Relaxed point defects in Ru4SeS7 (R3)

Each is one defect in a periodic cell, named by the atoms that it adds and removes. Nearby atoms may have rearranged, and its site needn't be the most stable one. Unless it was free, the lattice is the bulk crystal's, which may come from another functional.

One Ru vacancy (Ru15S28Se4, charge +2, atomic moments summing to 1.8 μB), loosely relaxed in r2SCAN:
47
Lattice="0 0 9.7717 0 9.3007 3.2572 -8.0546 -4.6503 3.2572" pbc="T T T"
S -0.02 4.691 2.78
Ru -2.042 -1.154 3.243
Ru -6.017 -1.207 3.267
Ru -1.977 5.777 3.254
S -6.862 -3.032 4.362
S -3.135 0.521 4.488
S -2.884 4.008 4.511
S -4.932 -0.542 5.268
S -0.899 6.461 5.254
S -1.164 3.009 5.392
S -4.005 6.961 6.035
Ru -4.044 -2.322 6.518
Ru -6.098 1.115 6.502
Ru -1.968 1.15 6.471
Ru -0.002 4.645 6.506
Ru -4.018 4.688 6.501
Se -8.032 -4.603 6.968
Se -4.045 2.329 6.997
S -5.986 -2.228 7.835
S -2.906 -0.639 7.769
S -7.169 2.824 7.767
S -2.028 4.805 7.787
S -6.038 -0.145 8.495
S -0.902 1.796 8.502
S -5.149 5.277 8.497
S -2.006 6.873 8.494
S -4.045 2.301 9.265
Ru -6.012 3.473 9.743
Ru -4.034 0.036 9.758
Ru -0.003 -0.002 9.769
Ru -2.069 3.464 9.753
Se -4.021 -2.317 10.284
Se -0.02 4.622 10.319
S -7.167 -1.818 11.029
S -2.041 0.152 11.034
S -6.921 1.69 11.028
S -3.147 5.158 11.027
S -2.068 2.21 11.698
S -1.133 7.621 11.75
S -5.151 0.64 11.761
S -4.922 4.117 11.76
S -8.038 4.656 12.471
Ru -4.017 2.313 13.011
Ru -8.053 2.363 13.01
Ru -6.074 5.79 13.019
S -6.051 2.441 14.289
S -6.034 4.502 15

One Ru vacancy (Ru15S28Se4, charge +4, atomic moments summing to 1.7 μB), loosely relaxed in r2SCAN:
47
Lattice="0 0 9.7717 0 9.3007 3.2572 -8.0546 -4.6503 3.2572" pbc="T T T"
Ru -6.009 -1.169 3.247
Ru -2.032 -1.17 3.208
Ru -1.97 5.782 3.246
Ru -4.026 2.323 3.258
S -6.883 -2.874 4.526
S -3.138 0.529 4.514
S -6.042 2.461 4.527
S -2.861 3.986 4.51
S -5.87 4.542 5.171
S -0.878 6.461 5.228
S -4.89 -0.534 5.262
S -1.101 2.959 5.253
S -8.044 -0.02 6.012
S -4.026 6.973 6.016
Ru -8.044 -2.29 6.483
Ru -6.07 1.147 6.492
Ru -1.959 1.129 6.537
Ru -0.001 4.647 6.52
Ru -4.024 4.699 6.499
Se -8.053 -4.629 6.995
Se -4.022 2.332 7.012
S -6.048 -2.201 7.766
S -2.88 -0.656 7.773
S -7.057 2.69 7.845
S -2.01 4.82 7.784
S -0.999 1.942 8.427
S -6.059 -0.164 8.496
S -5.164 5.313 8.497
S -2.016 6.862 8.508
S -4.03 2.319 9.273
Ru -6.027 3.47 9.727
Ru -4.026 0.044 9.752
Ru -2.048 3.457 9.766
Ru -4.028 6.971 9.775
Se -4.029 -2.323 10.269
Se -0.002 4.665 10.273
S -6.931 1.689 11.021
S -3.166 5.155 11.014
S -7.169 -1.839 11.058
S -2.203 0.118 11.109
S -1.173 7.487 11.718
S -5.172 0.663 11.768
S -2.016 2.198 11.756
S -4.92 4.099 11.762
S -8.051 4.635 12.539
Ru -8.053 2.39 13.042
Ru -6.089 5.779 13.049

One Ru vacancy (Ru15S28Se4, charge +3, atomic moments summing to 2.6 μB), loosely relaxed in r2SCAN:
47
Lattice="0 0 9.7717 0 9.3007 3.2572 -8.0546 -4.6503 3.2572" pbc="T T T"
S -0.017 4.713 2.784
Ru -2.046 -1.162 3.244
Ru -6.019 -1.207 3.266
Ru -4.005 2.32 3.255
Ru -1.979 5.783 3.253
S -6.865 -3.026 4.369
S -3.132 0.507 4.497
S -2.875 4.022 4.515
S -4.931 -0.536 5.256
S -0.897 6.458 5.257
S -1.158 3.01 5.385
S -4.01 6.956 6.038
Ru -4.047 -2.325 6.512
Ru -6.086 1.117 6.5
Ru -1.965 1.15 6.466
Ru -4.021 4.688 6.503
Se -8.036 -4.604 6.96
Se -4.039 2.332 6.994
S -2.903 -0.632 7.767
S -7.169 2.823 7.765
S -2.028 4.804 7.787
S -5.904 -2.223 7.87
S -6.036 -0.139 8.495
S -0.898 1.791 8.497
S -5.161 5.27 8.499
S -1.999 6.867 8.497
S -4.049 2.3 9.253
Ru -6.083 -3.512 9.75
Ru -6.013 3.462 9.741
Ru -8.053 -0.011 9.768
Ru -4.032 0.038 9.759
Ru -0.003 0.004 9.771
Ru -2.059 3.461 9.762
Ru -0.004 7.011 9.755
Se -4.02 -2.313 10.294
Se -0.007 4.627 10.325
S -7.171 -1.819 11.03
S -2.038 0.139 11.04
S -6.917 1.688 11.032
S -3.145 5.154 11.032
S -2.164 2.208 11.658
S -5.151 0.636 11.765
S -4.926 4.119 11.752
S -1.138 7.629 11.751
S -8.05 4.646 12.462
S -6.065 2.446 14.284
S -6.033 4.502 14.999

One Ru vacancy (Ru15S28Se4, charge +1, atomic moments summing to 0.9 μB), loosely relaxed in r2SCAN:
47
Lattice="0 0 9.7717 0 9.3007 3.2572 -8.0546 -4.6503 3.2572" pbc="T T T"
S -0.016 4.685 2.776
Ru -6.008 -1.2 3.245
Ru -2.045 -1.151 3.239
Ru -1.978 5.781 3.242
S -6.89 -3.002 4.451
S -3.134 0.523 4.498
S -2.884 4.007 4.513
S -4.935 -0.546 5.254
S -1.14 2.987 5.321
S -0.902 6.455 5.251
S -4.009 6.954 6.032
Ru -4.041 -2.326 6.518
Ru -6.09 1.111 6.503
Ru -1.976 1.147 6.489
Ru -8.045 4.645 6.511
Ru -0.013 4.65 6.513
Ru -4.019 4.684 6.499
Se -8.036 -4.6 6.973
Se -4.041 2.331 6.999
S -5.972 -2.225 7.835
S -2.903 -0.639 7.764
S -7.167 2.829 7.765
S -2.022 4.795 7.781
S -6.047 -0.145 8.499
S -0.897 1.788 8.506
S -5.151 5.283 8.489
S -2.008 6.872 8.49
S -8.052 -4.642 9.22
S -4.044 2.3 9.268
Ru -6.011 3.471 9.747
Ru -4.037 0.033 9.756
Ru -2.067 3.462 9.75
Ru -0.004 7.012 9.752
Se -4.018 -2.316 10.281
Se -0.008 4.614 10.316
S -7.169 -1.814 11.025
S -2.038 0.161 11.026
S -6.922 1.693 11.021
S -3.143 5.157 11.019
S -2.069 2.209 11.71
S -5.148 0.642 11.764
S -4.925 4.113 11.762
S -1.127 7.622 11.76
Ru -4.025 2.318 13.02
Ru -6.072 5.789 13.017
S -6.056 2.445 14.291
S -6.047 4.511 15.008

One Ru vacancy (Ru15S28Se4, charge +5, atomic moments summing to 0.9 μB), loosely relaxed in r2SCAN:
47
Lattice="0 0 9.7717 0 9.3007 3.2572 -8.0546 -4.6503 3.2572" pbc="T T T"
Ru -6.015 -1.181 3.245
Ru -2.03 -1.172 3.198
Ru -1.971 5.784 3.239
Ru -4.026 2.324 3.262
Se -0.003 0.006 3.742
S -3.128 0.527 4.508
S -6.039 2.456 4.534
S -2.865 3.983 4.51
S -6.837 -2.792 4.59
S -5.865 4.542 5.173
S -0.875 6.459 5.224
S -4.873 -0.524 5.265
S -1.099 2.964 5.253
S -8.043 -0.013 6.006
S -4.02 6.973 6.01
Ru -8.044 -2.299 6.461
Ru -6.066 1.144 6.486
Ru -1.959 1.133 6.535
Ru 0.001 4.648 6.519
Ru -4.023 4.706 6.5
Se -4.021 2.335 7.013
S -6.047 -2.205 7.775
S -2.882 -0.65 7.777
S -7.053 2.677 7.841
S -2.009 4.825 7.783
S -1.007 1.955 8.428
S -6.06 -0.169 8.494
S -5.152 5.302 8.501
S -2.018 6.862 8.5
S -4.034 2.317 9.273
Ru -6.03 3.465 9.731
Ru -4.03 0.04 9.753
Ru -2.052 3.456 9.768
Ru -4.026 6.973 9.777
Ru -0.003 7.044 9.8
Se -4.033 -2.322 10.271
Se -0.006 4.66 10.272
S -6.933 1.684 11.021
S -3.178 5.148 11.012
S -7.176 -1.836 11.05
S -2.205 0.119 11.106
S -2.029 2.2 11.747
S -1.197 7.436 11.682
S -5.169 0.666 11.771
S -4.927 4.1 11.768
S -8.051 4.643 12.541
Ru -6.094 5.775 13.061

One Ru vacancy (Ru15S28Se4, charge -1, atomic moments summing to 0.9 μB), loosely relaxed in r2SCAN:
47
Lattice="0 0 9.7717 0 9.3007 3.2572 -8.0546 -4.6503 3.2572" pbc="T T T"
S -0.019 4.646 2.775
Ru -5.997 -1.195 3.24
Ru -2.042 -1.158 3.244
Ru -1.977 5.789 3.245
S -6.895 -2.997 4.47
S -3.133 0.525 4.5
S -2.871 4.002 4.523
S -4.932 -0.548 5.258
S -1.137 2.98 5.288
S -0.903 6.45 5.257
S -4.012 6.959 6.03
Ru -6.09 1.123 6.496
Ru -1.989 1.142 6.501
Ru -0.013 4.649 6.523
Ru -4.021 4.686 6.502
Se -8.037 -4.569 6.975
Se -4.039 2.328 7
S -6.022 -2.208 7.812
S -2.902 -0.642 7.762
S -7.163 2.834 7.762
S -2.019 4.789 7.775
S -6.04 -0.164 8.493
S -0.908 1.787 8.505
S -5.16 5.291 8.486
S -2.011 6.874 8.491
S -8.048 -4.646 9.225
S -4.04 2.304 9.274
Ru -6.016 3.468 9.749
Ru -2.072 3.466 9.745
Ru -4.033 0.033 9.758
Ru -4.02 6.978 9.779
Ru -0.002 7.01 9.755
Se -4.025 -2.319 10.271
Se -0.01 4.622 10.31
S -7.16 -1.813 11.026
S -2.036 0.168 11.031
S -6.931 1.697 11.016
S -3.136 5.163 11.019
S -2.045 2.199 11.716
S -5.147 0.643 11.765
S -4.934 4.114 11.769
S -1.122 7.614 11.766
Ru -4.035 2.314 13.014
Ru -6.068 5.788 13.03
S -6.051 2.438 14.292
S -6.045 4.519 15.011
Ru -8.042 4.643 16.269

One Se vacancy (Ru16S28Se3, charge +2), relaxed in r2SCAN:
47
Lattice="0 0 9.7717 0 9.3007 3.2572 -8.0546 -4.6503 3.2572" pbc="T T T"
Ru -0.002 0.004 0.022
S -1.993 0.14 1.302
Ru -5.983 -1.179 3.231
Ru -1.976 5.783 3.231
Ru -4.027 2.33 3.266
Ru -0.012 2.435 3.259
S -6.928 -2.979 4.538
S -3.14 0.512 4.485
S -2.902 4.022 4.508
S -1.099 3.001 5.241
S -4.92 -0.531 5.258
S -0.903 6.431 5.257
S -8.051 -0.025 6.02
S -3.999 6.978 6.031
Ru -1.913 1.114 6.428
Ru -4.027 -2.32 6.522
Ru -6.081 1.126 6.492
Ru -0.002 4.649 6.522
Ru -4.016 4.706 6.496
Ru -2.087 8.074 6.514
Se -4.038 2.333 6.999
S -6.047 -2.185 7.754
S -2.887 -0.628 7.755
S -7.18 2.853 7.792
S -2.023 4.769 7.781
S -6.047 -0.112 8.504
S -0.893 1.794 8.516
S -5.126 5.289 8.522
S -2.051 6.853 8.49
S -4.05 2.327 9.291
Ru -2.061 3.468 9.746
Ru -0.007 7.079 9.685
Ru -4.042 0.064 9.761
Ru -5.948 3.45 9.771
Se -4.02 -2.313 10.257
S -7.165 -1.816 11.011
S -6.917 1.689 10.995
S -3.124 5.171 11.023
S -5.135 0.634 11.776
S -2.023 2.228 11.764
S -4.901 4.094 11.758
S -1.12 7.62 11.77
S -8.053 4.646 12.577
Ru -6.129 5.754 12.944
Se -8.051 -0.003 13.496
S -6.052 2.461 14.283
S -6.044 4.535 15.014

One Se vacancy (Ru16S28Se3, charge +1, atomic moments summing to 0.9 μB), loosely relaxed in r2SCAN:
47
Lattice="0 0 9.7717 0 9.3007 3.2572 -8.0546 -4.6503 3.2572" pbc="T T T"
Ru 0 0.006 0.011
S -1.99 0.135 1.304
Ru -5.982 -1.185 3.236
Ru -1.969 5.783 3.236
Ru -4.028 2.328 3.263
Ru -0.014 2.41 3.276
S -6.932 -2.978 4.541
S -3.138 0.515 4.497
S -2.907 4.028 4.508
S -4.926 -0.527 5.262
S -1.111 2.997 5.253
S -0.903 6.432 5.265
S -8.051 -0.044 6.027
S -3.986 6.982 6.038
Ru -1.95 1.137 6.441
Ru -4.025 -2.317 6.518
Ru -6.091 1.133 6.5
Ru -4.021 4.705 6.503
Ru -2.072 8.08 6.533
Se -4.04 2.332 7.002
S -6.045 -2.189 7.766
S -2.885 -0.617 7.751
S -7.182 2.861 7.796
S -2.024 4.765 7.782
S -6.043 -0.108 8.506
S -0.895 1.785 8.499
S -5.128 5.291 8.527
S -2.039 6.846 8.5
S -0.001 9.294 9.141
S -4.061 2.334 9.298
Ru -0.004 7.035 9.699
Ru -8.053 -0.001 9.777
Ru -4.032 0.063 9.766
Ru -5.96 3.463 9.786
Ru -2.062 3.466 9.753
Se -4.018 -2.315 10.259
S -7.157 -1.823 11.008
S -6.921 1.691 11.007
S -3.121 5.173 11.026
S -5.135 0.63 11.776
S -2.02 2.224 11.769
S -4.9 4.107 11.768
S -1.108 7.626 11.755
Ru -6.094 5.779 12.956
Se -8.051 -0.007 13.497
S -6.061 2.456 14.28
S -6.052 4.541 14.998

One Se vacancy (Ru16S28Se3, charge -1, atomic moments summing to 0.7 μB), loosely relaxed in r2SCAN:
47
Lattice="0 0 9.7717 0 9.3007 3.2572 -8.0546 -4.6503 3.2572" pbc="T T T"
Ru -0.001 0.003 0.004
S -1.999 0.125 1.292
S -2.01 2.21 2.002
Ru -5.99 -1.188 3.249
Ru -1.964 5.794 3.242
Ru -4.024 2.33 3.259
Ru -0.009 2.368 3.274
S -6.937 -2.975 4.538
S -3.104 0.525 4.502
S -2.901 4.035 4.508
S -4.931 -0.532 5.261
S -1.111 2.968 5.26
S -0.894 6.447 5.272
S -8.05 -0.055 6.041
S -3.974 6.994 6.044
Ru -6.084 1.139 6.502
Ru -1.983 1.151 6.472
Ru -0.002 4.65 6.517
Ru -4.023 4.706 6.508
Ru -2.041 8.106 6.539
Se -4.031 2.335 7.006
S -6.056 -2.227 7.77
S -2.888 -0.612 7.752
S -7.171 2.863 7.788
S -2.028 4.767 7.786
S -6.043 -0.108 8.504
S -0.902 1.775 8.49
S -5.139 5.29 8.53
S -2.018 6.861 8.508
S -0.001 9.286 8.955
S -4.074 2.341 9.307
Ru -6.073 -3.5 9.732
Ru 0 6.998 9.728
Ru -4.03 0.058 9.767
Ru -5.995 3.483 9.789
Ru -2.057 3.462 9.764
Ru -4.021 6.976 9.777
Se -4.027 -2.316 10.263
S -7.155 -1.824 11.013
S -6.948 1.718 11.009
S -3.119 5.166 11.03
S -1.097 7.626 11.746
S -5.138 0.634 11.777
S -4.924 4.119 11.776
Se -8.052 -0.002 13.503
S -6.063 2.451 14.28
S -6.058 4.554 14.991

One S vacancy (Ru16S27Se4, charge +2), loosely relaxed in r2SCAN:
47
Lattice="0 0 9.7717 0 9.3007 3.2572 -8.0546 -4.6503 3.2572" pbc="T T T"
S -0.001 4.649 2.786
Ru -6.002 -1.178 3.25
Ru -1.993 5.793 3.249
Ru -2.014 -1.155 3.309
Ru -4.022 2.326 3.256
S -6.916 -2.962 4.508
S -3.164 0.536 4.514
S -2.9 4.032 4.499
S -4.934 -0.538 5.252
S -1.129 2.982 5.28
S -0.896 6.451 5.263
S -4.03 6.966 6.026
Ru -6.07 1.146 6.511
Ru -2.029 1.155 6.471
Ru -4.017 4.676 6.496
Ru -8.047 -2.326 6.567
Se -8.053 -4.644 7.034
Se -4.014 2.325 6.989
S -2.905 -0.627 7.747
S -6.013 -2.18 7.783
S -7.17 2.84 7.764
S -2.023 4.775 7.771
S -6.043 -0.103 8.495
S -0.879 1.778 8.48
S -5.147 5.287 8.521
S -2.02 6.838 8.521
S -4.017 2.319 9.286
Ru -6.041 -3.463 9.731
Ru -8.052 0.004 9.769
Ru -4.03 0.037 9.761
Ru -6.049 3.483 9.827
Ru -2.046 3.483 9.763
Ru -4.024 6.972 9.77
Se -4.04 -2.322 10.25
Se -0.001 4.664 10.264
S -7.156 -1.799 11.012
S -2.02 0.135 11.035
S -6.926 1.649 11.031
S -3.134 5.163 11.016
S -1.104 7.637 11.732
S -5.127 0.635 11.768
S -2.012 2.206 11.763
S -4.905 4.128 11.793
Ru -8.032 2.308 12.984
S -6.043 2.436 14.28
S -6.073 4.53 14.972
Ru -8.051 4.65 16.269

One S vacancy (Ru16S27Se4, charge +1, atomic moments summing to 0.9 μB), loosely relaxed in r2SCAN:
47
Lattice="0 0 9.7717 0 9.3007 3.2572 -8.0546 -4.6503 3.2572" pbc="T T T"
S -2.007 0.128 1.281
S -2.001 2.207 1.997
S -0.001 4.647 2.781
Ru -6.002 -1.179 3.243
Ru -1.988 5.796 3.241
Ru -2.042 -1.178 3.297
Ru -4.023 2.327 3.254
Se 0 0.011 4.012
S -6.933 -2.967 4.526
S -3.164 0.526 4.502
S -2.901 4.035 4.496
S -4.939 -0.537 5.25
S -1.124 2.983 5.265
S -0.901 6.457 5.267
S -4.027 6.966 6.017
Ru -2.019 1.149 6.449
Ru -6.075 1.146 6.503
Ru -4.022 4.679 6.49
Ru -8.048 -2.286 6.557
Se -4.007 2.319 6.984
S -2.899 -0.627 7.74
S -6.022 -2.174 7.771
S -7.169 2.854 7.781
S -2.025 4.769 7.77
S -6.039 -0.099 8.495
S -0.88 1.773 8.474
S -5.152 5.282 8.523
S -2.024 6.843 8.505
S -4.018 2.318 9.278
Ru -6.056 -3.471 9.706
Ru -8.054 0.001 9.772
Ru -4.026 0.037 9.756
Ru -6.018 3.467 9.816
Ru -2.041 3.477 9.756
Ru -4.025 6.973 9.77
Se -4.051 -2.331 10.244
Se 0.001 4.674 10.255
S -7.158 -1.806 11.006
S -6.916 1.655 11.018
S -3.126 5.163 11.012
S -1.1 7.639 11.727
S -5.124 0.63 11.766
S -4.903 4.123 11.777
Ru -8.032 2.322 12.969
S -6.049 2.444 14.274
S -6.073 4.533 14.968
Ru -8.05 4.651 16.276

One S vacancy (Ru16S27Se4, charge -1, atomic moments summing to 0.7 μB), loosely relaxed in r2SCAN:
47
Lattice="0 0 9.7717 0 9.3007 3.2572 -8.0546 -4.6503 3.2572" pbc="T T T"
S -4.034 -2.324 2.761
Ru -6.003 -1.176 3.241
Ru -0.006 2.365 3.242
Ru -1.978 5.795 3.241
Ru -4.014 2.326 3.263
Se -0.013 0.001 3.747
S -6.934 -2.943 4.509
S -3.119 0.5 4.51
S -2.898 4.041 4.513
S -4.923 -0.541 5.266
S -1.111 2.976 5.278
S -6.012 4.558 5.264
S -0.907 6.431 5.267
S -8.052 -0.01 6.017
Ru -6.081 1.147 6.513
Ru -1.98 1.147 6.504
Ru -4.065 4.724 6.479
Ru -2.049 8.116 6.471
Se -4.014 2.363 7.013
S -2.903 -0.638 7.742
S -6.048 -2.201 7.775
S -7.16 2.85 7.763
S -2.011 6.669 8.424
S -6.071 -0.093 8.517
S -0.919 1.814 8.511
S -5.121 5.285 8.513
S -4.032 2.315 9.295
S -0.005 9.274 9.292
Ru -6.083 -3.506 9.769
Ru -7.989 0.018 9.774
Ru -4.029 0.044 9.753
Ru -2.081 3.446 9.81
Ru -6.004 3.469 9.762
Ru -4.041 6.963 9.778
Se -0.023 4.657 10.23
Se -4.031 -2.311 10.256
S -7.144 -1.794 11.025
S -2.021 0.098 11.022
S -6.907 1.704 11.02
S -3.137 5.162 11.033
S -2.012 2.242 11.748
S -5.124 0.644 11.776
S -4.935 4.121 11.782
S -1.103 7.612 11.755
Ru -8.047 -4.643 13.024
Ru -8.035 2.364 13.028
S -6.05 2.443 14.291

One interstitial Ru atom (Ru17S28Se4, charge +2), loosely relaxed in r2SCAN:
49
Lattice="0 0 9.7717 0 9.3007 3.2572 -8.0546 -4.6503 3.2572" pbc="T T T"
Ru -2.064 -1.175 3.248
Ru -0.006 2.342 3.224
Ru -1.928 5.77 3.26
Se -0.01 -0.002 3.743
S -6.866 -2.924 4.512
S -3.147 0.514 4.493
S -5.979 2.399 4.473
S -2.887 4.026 4.498
S -4.956 -0.541 5.205
S -1.106 2.967 5.226
S -5.878 4.504 5.182
S -0.919 6.446 5.254
S -8.03 -0.051 6.017
S -4.022 6.963 6.004
Ru -4.06 -2.335 6.502
Ru -6.064 1.109 6.49
Ru -2.003 1.166 6.493
Ru -3.984 4.695 6.482
Ru -7.574 4.511 6.588
Se -4.034 2.356 6.995
S -3.239 -0.578 7.618
S -6.082 -2.236 7.76
S -7.013 2.747 7.822
S -2.014 4.831 7.781
S -0.97 2.024 8.397
S -6.116 -0.125 8.469
S -5.099 5.287 8.517
S -2.004 6.871 8.517
Ru -1.724 0.052 9.039
S -4.064 2.352 9.283
S -0.003 9.288 9.285
Ru -8.053 0.016 9.76
Ru -4.196 0.087 9.762
Ru -6.001 3.47 9.765
Ru -2.067 3.507 9.757
Se -4.032 -2.324 10.245
S -7.087 -1.774 10.992
S -6.944 1.714 11.009
S -3.138 5.182 11.041
S -2.291 0.117 11.164
S -5.196 0.668 11.79
S -2.023 2.281 11.769
S -4.918 4.132 11.774
S -0.741 7.415 11.865
Ru -6.002 -1.18 12.995
Ru -8.019 2.348 13.013
Ru -4.016 2.342 13.022
Ru -6.081 5.787 13.024
Se -8.051 0 13.512

One interstitial Ru atom (Ru17S28Se4, charge +4), loosely relaxed in r2SCAN:
49
Lattice="0 0 9.7717 0 9.3007 3.2572 -8.0546 -4.6503 3.2572" pbc="T T T"
S -2.291 0.123 1.435
Ru -0.002 2.334 3.227
Ru -2.065 -1.177 3.255
Ru -1.926 5.785 3.261
Se -0.012 -0.006 3.759
S -6.84 -2.91 4.529
S -3.164 0.512 4.496
S -2.883 4.006 4.494
S -4.956 -0.537 5.209
S -1.109 2.971 5.209
S -0.927 6.442 5.253
S -8.037 -0.056 6.01
S -4.03 6.965 6.006
Ru -4.034 -2.32 6.525
Ru -6.075 1.114 6.49
Ru -2.031 1.165 6.49
Ru -4.014 4.692 6.479
Ru -0.004 4.661 6.5
Ru -7.521 4.481 6.616
Se -4.058 2.362 6.996
S -3.236 -0.542 7.618
S -6.074 -2.222 7.766
S -2.03 4.835 7.774
S -7.043 2.695 7.866
S -0.964 2.082 8.315
S -6.117 -0.139 8.465
S -5.121 5.297 8.528
S -2.006 6.869 8.527
Ru -1.683 0.151 9.032
S -4.067 2.35 9.276
S -0.009 9.285 9.281
Ru -4.13 0.06 9.749
Ru -2.066 3.476 9.741
Ru -6.081 -3.511 9.762
Ru -6.012 3.46 9.775
Se -0.003 4.647 10.258
S -7.08 -1.784 10.991
S -6.944 1.7 11.009
S -3.133 5.174 11.037
S -5.197 0.663 11.781
S -2.025 2.235 11.763
S -4.912 4.126 11.764
S -0.746 7.448 11.877
Ru -6.004 -1.18 12.995
Ru -4.017 2.334 13.019
Ru -8.021 2.355 13.025
Se -4.023 6.962 13.51
S -5.99 2.407 14.238
S -5.883 4.503 14.913

One interstitial Ru atom (Ru17S28Se4, charge -2), loosely relaxed in r2SCAN:
49
Lattice="0 0 9.7717 0 9.3007 3.2572 -8.0546 -4.6503 3.2572" pbc="T T T"
Ru -5.985 -1.161 3.234
Ru -2.064 -1.184 3.26
Ru -4.021 2.344 3.262
Ru -1.937 5.759 3.263
S -6.872 -2.923 4.483
S -3.104 0.543 4.504
S -5.987 2.402 4.478
S -2.909 4.043 4.492
S -4.995 -0.571 5.228
S -5.874 4.574 5.189
S -1.051 2.94 5.258
S -0.949 6.432 5.274
S -4.024 6.97 6.03
S -8.027 -0.038 6.053
Ru -8.038 -2.307 6.486
Ru -6.066 1.139 6.492
Ru -1.973 1.182 6.456
Ru -7.632 4.632 6.508
Ru -3.97 4.695 6.494
Ru -0.007 4.677 6.496
Se -4.019 2.359 6.972
Se -0.003 9.292 6.973
S -3.36 -0.504 7.548
S -6.072 -2.279 7.735
S -7.011 2.851 7.774
S -2 4.753 7.78
S -6.146 -0.05 8.475
S -0.865 1.826 8.548
S -5.054 5.258 8.522
S -2.005 6.898 8.552
Ru -1.873 -0.076 9.04
S -4.041 2.336 9.309
S -0.002 9.292 9.292
Ru -4.056 6.932 9.747
Ru -4.256 0.077 9.781
Ru -5.983 3.47 9.756
Ru -2.035 3.48 9.781
Se -4.041 -2.326 10.204
S -7.056 -1.733 10.968
S -6.961 1.731 10.998
S -3.087 5.185 11.017
S -2.305 0.067 11.141
S -5.171 0.674 11.822
S -2.012 2.317 11.802
S -4.941 4.112 11.785
S -0.741 7.414 11.862
Ru -8.014 2.356 12.995
Ru -6.066 5.779 13
Se -8.04 -0.001 13.484

One interstitial Ru atom (Ru17S28Se4, charge -4), loosely relaxed in r2SCAN:
49
Lattice="0 0 9.7717 0 9.3007 3.2572 -8.0546 -4.6503 3.2572" pbc="T T T"
S -1.905 0.062 1.365
S -2.009 2.322 2.045
S -4.027 -2.307 2.793
S -0.005 4.636 2.808
Ru -6.002 -1.155 3.236
Ru -0.005 2.379 3.26
Ru -1.967 5.791 3.264
Se -0.009 0.012 3.759
S -6.91 -2.897 4.52
S -3.101 0.555 4.494
S -2.949 4.071 4.484
S -5.042 -0.575 5.236
S -5.943 4.606 5.228
S -1.082 2.955 5.277
S -0.967 6.429 5.291
S -0.014 0.002 6.061
Ru -6.112 1.156 6.493
Ru -1.987 1.193 6.452
Ru -4.003 4.714 6.499
Ru -0.055 4.676 6.506
Ru -2.049 8.113 6.544
Ru -7.721 4.66 6.613
Se -4.053 2.378 6.959
S -3.482 -0.466 7.52
S -6.102 -2.275 7.743
S -7.046 2.859 7.802
S -2.038 4.738 7.792
S -6.217 -0.031 8.494
S -5.075 5.258 8.528
S -0.925 1.757 8.566
S -2.039 6.923 8.58
Ru -1.999 -0.114 9.003
S -4.071 2.337 9.318
Ru -4.364 0.095 9.744
Ru -4.09 6.925 9.746
Ru -6.079 -3.503 9.759
Ru -6.007 3.484 9.773
Ru -2.062 3.478 9.781
Se -4.062 -2.272 10.207
Se -0.004 4.652 10.214
S -7.084 -1.734 10.99
S -7.006 1.748 11.018
S -3.101 5.209 11.017
S -5.097 0.635 11.781
S -4.96 4.121 11.796
S -0.768 7.463 11.857
Ru -4.023 2.343 13.025
Ru -8.032 2.363 13.006
S -6.009 2.393 14.238

One interstitial Ru atom (Ru17S28Se4, charge +3, atomic moments summing to 0.9 μB), loosely relaxed in r2SCAN:
49
Lattice="0 0 9.7717 0 9.3007 3.2572 -8.0546 -4.6503 3.2572" pbc="T T T"
Ru -2.059 -1.175 3.254
Ru -1.926 5.775 3.261
Se -0.006 -0.004 3.755
S -6.853 -2.923 4.514
S -3.157 0.511 4.496
S -5.984 2.406 4.476
S -2.884 4.014 4.5
S -4.961 -0.539 5.205
S -1.105 2.969 5.217
S -5.888 4.501 5.182
S -0.916 6.448 5.251
S -8.032 -0.053 6.012
S -4.02 6.964 6.006
Ru -8.053 -2.312 6.481
Ru -4.052 -2.332 6.505
Ru -6.068 1.112 6.489
Ru -2.018 1.161 6.493
Ru -3.991 4.695 6.483
Ru -7.583 4.503 6.6
Se -4.043 2.36 6.997
S -3.258 -0.563 7.603
S -6.076 -2.231 7.767
S -7.024 2.729 7.839
S -2.014 4.831 7.778
S -0.943 2.049 8.362
S -6.116 -0.131 8.463
S -5.11 5.283 8.519
S -2.002 6.866 8.522
Ru -1.737 0.109 9.011
S -4.062 2.351 9.28
S -0.003 9.288 9.286
Ru -8.05 0.017 9.754
Ru -4.161 0.07 9.755
Ru -6.003 3.462 9.773
Ru -2.065 3.493 9.752
S -7.079 -1.771 10.986
S -6.944 1.707 11.011
S -3.137 5.176 11.042
S -2.286 0.123 11.191
S -5.196 0.665 11.787
S -2.022 2.253 11.76
S -4.916 4.128 11.773
S -0.762 7.438 11.872
Ru -6 -1.181 12.993
Ru -4.015 2.337 13.02
Ru -8.021 2.357 13.024
Ru -6.076 5.787 13.027
Se -8.052 0 13.515
Se -4.024 6.967 13.508

One interstitial Ru atom (Ru17S28Se4, charge +1, atomic moments summing to 0.9 μB), loosely relaxed in r2SCAN:
49
Lattice="0 0 9.7717 0 9.3007 3.2572 -8.0546 -4.6503 3.2572" pbc="T T T"
Ru -5.985 -1.168 3.225
Ru -2.059 -1.182 3.258
Ru -4.013 2.347 3.261
Ru -1.928 5.777 3.261
Se -0.004 -0.003 3.744
S -6.861 -2.941 4.48
S -3.141 0.516 4.507
S -5.981 2.424 4.487
S -2.88 4.028 4.502
S -4.97 -0.547 5.204
S -1.09 2.96 5.236
S -5.885 4.535 5.205
S -0.911 6.455 5.249
S -8.027 -0.042 6.018
S -4.016 6.962 6.012
Ru -8.05 -2.309 6.48
Ru -6.061 1.123 6.49
Ru -1.99 1.162 6.485
Ru -7.641 4.575 6.532
Ru -3.971 4.695 6.49
Se -4.016 2.359 7.001
S -3.321 -0.551 7.554
S -6.077 -2.243 7.751
S -7.005 2.81 7.792
S -1.993 4.797 7.791
S -6.129 -0.106 8.455
S -0.86 1.879 8.503
S -5.096 5.273 8.508
S -1.996 6.856 8.524
Ru -1.869 -0.006 9.022
S -4.058 2.348 9.289
Ru -8.05 0.026 9.743
Ru -4.066 6.946 9.744
Ru -4.243 0.082 9.78
Ru -5.991 3.475 9.764
Ru -2.042 3.475 9.774
Se -4.031 -2.327 10.248
S -7.061 -1.74 10.966
S -6.946 1.723 11.005
S -3.124 5.174 11.031
S -2.32 0.115 11.187
S -5.197 0.685 11.811
S -2.016 2.269 11.776
S -4.912 4.13 11.776
S -0.761 7.447 11.861
S -8.049 4.637 12.546
Ru -8.016 2.353 13.01
Ru -6.058 5.788 13.013
Se -8.043 -0.002 13.512
